Relaxed structures: Na0.5Ag0.5TaO3/PbTiO3 on KTaO3(001)

Each layer is strained to the substrate's lattice, and an alloy is one ordered cell. In a superlattice, the layers' middles were held while the interfaces relaxed.

A superlattice of the two layers (Ag6Na5O72Pb13Ta11Ti13), relaxed in r2SCAN:
120
Lattice="5.643 0 0 0 5.643 0 0 0 46.5904" pbc="T T T"
Ta 0.092 0.004 0.07
O 4.166 1.343 0.141
Ti 2.946 2.846 0.091
O 4.188 4.196 0.125
O 2.526 2.796 1.946
Ag 0.016 2.87 1.917
Na 2.865 0.2 1.977
O 0.265 5.522 1.987
O 4.359 1.553 3.63
O 4.047 4.417 3.695
Ta 0.005 0.152 3.92
Ta 2.812 2.984 3.871
O 1.541 1.277 4.089
O 1.293 4.137 4.158
O 5.264 0.017 5.829
Na 2.811 0.077 5.836
O 3.178 2.794 5.818
Ag 0.002 2.851 5.838
O 1.421 1.402 7.497
O 1.44 4.259 7.505
Ta 0 0 7.754
Ta 2.821 2.821 7.754
O 4.203 1.384 8.003
O 4.222 4.241 8.011
O 0.366 0.008 9.693
O 2.448 2.819 9.693
Ag 5.614 2.818 9.693
Na 2.852 5.637 9.693
O 4.203 1.384 11.382
O 4.222 4.241 11.374
Ta 0 0 11.631
Ta 2.821 2.821 11.631
O 1.421 1.402 11.888
O 1.44 4.259 11.88
Na 2.791 0.006 13.57
Ag 0.029 2.825 13.57
O 3.195 2.824 13.57
O 5.277 5.635 13.57
O 1.317 4.129 15.222
O 1.539 1.269 15.289
Ta 0.009 0.126 15.497
Ta 2.815 2.958 15.498
O 4.071 4.377 15.724
O 4.345 1.511 15.765
Na 2.828 0.222 17.409
O 2.493 2.768 17.429
Ag 5.605 2.915 17.432
O 0.327 5.489 17.42
O 4.324 1.462 19.128
O 4.089 4.335 19.186
Ta 5.642 0.088 19.354
Ta 2.794 2.928 19.372
O 1.545 1.242 19.489
O 1.293 4.083 19.601
O 5.461 0.004 21.302
O 3.065 2.676 21.305
Pb 2.817 0.176 21.478
Ag 5.624 2.908 21.464
O 1.429 1.311 23.172
O 1.411 4.146 23.151
Ti 5.631 0.148 23.256
Ti 2.833 2.987 23.268
O 4.217 1.32 23.39
O 4.211 4.191 23.366
Pb 2.816 0.265 25.229
O 2.694 2.713 25.203
Pb 0.03 3.092 25.181
O 0.125 5.526 25.207
O 4.222 1.333 27.071
O 4.242 4.156 27.069
Ti 5.639 0.154 27.152
O 1.418 1.33 27.246
Ti 2.834 2.978 27.157
O 1.403 4.149 27.248
Pb 2.815 0.195 29.11
O 2.951 2.74 29.097
Pb 0.02 3.016 29.101
O 5.511 5.559 29.097
O 1.41 1.411 30.93
O 1.411 4.233 30.93
Ti 0 0 31.042
Ti 2.821 2.821 31.042
O 4.232 1.41 31.154
O 4.233 4.232 31.154
O 0.147 0 32.985
Pb 2.841 0.001 32.985
O 2.675 2.821 32.985
Pb 5.624 2.822 32.985
O 4.232 1.41 34.817
O 4.233 4.232 34.817
Ti 0 0 34.929
Ti 2.821 2.821 34.929
O 1.41 1.411 35.041
O 1.411 4.233 35.041
O 5.496 0 36.872
Pb 0.019 2.821 36.872
O 2.968 2.822 36.872
Pb 2.802 5.642 36.872
O 1.337 1.402 38.73
O 1.332 4.215 38.729
Ti 0.119 0 38.797
Ti 2.964 2.826 38.826
O 4.161 1.396 38.895
O 4.163 4.228 38.881
Pb 3.088 0.031 40.76
Pb 0.253 2.847 40.764
O 2.639 2.806 40.766
O 5.6 5.608 40.763
O 4.142 1.366 42.639
Ti 0.14 0 42.696
Ti 2.985 2.83 42.727
O 4.157 4.218 42.654
O 1.325 1.389 42.758
O 1.324 4.197 42.781
Pb 3.005 0.097 44.644
Pb 0.281 2.862 44.65
O 2.815 2.737 44.662
O 5.44 5.618 44.651
O 1.38 4.207 46.424
O 1.368 1.386 46.498
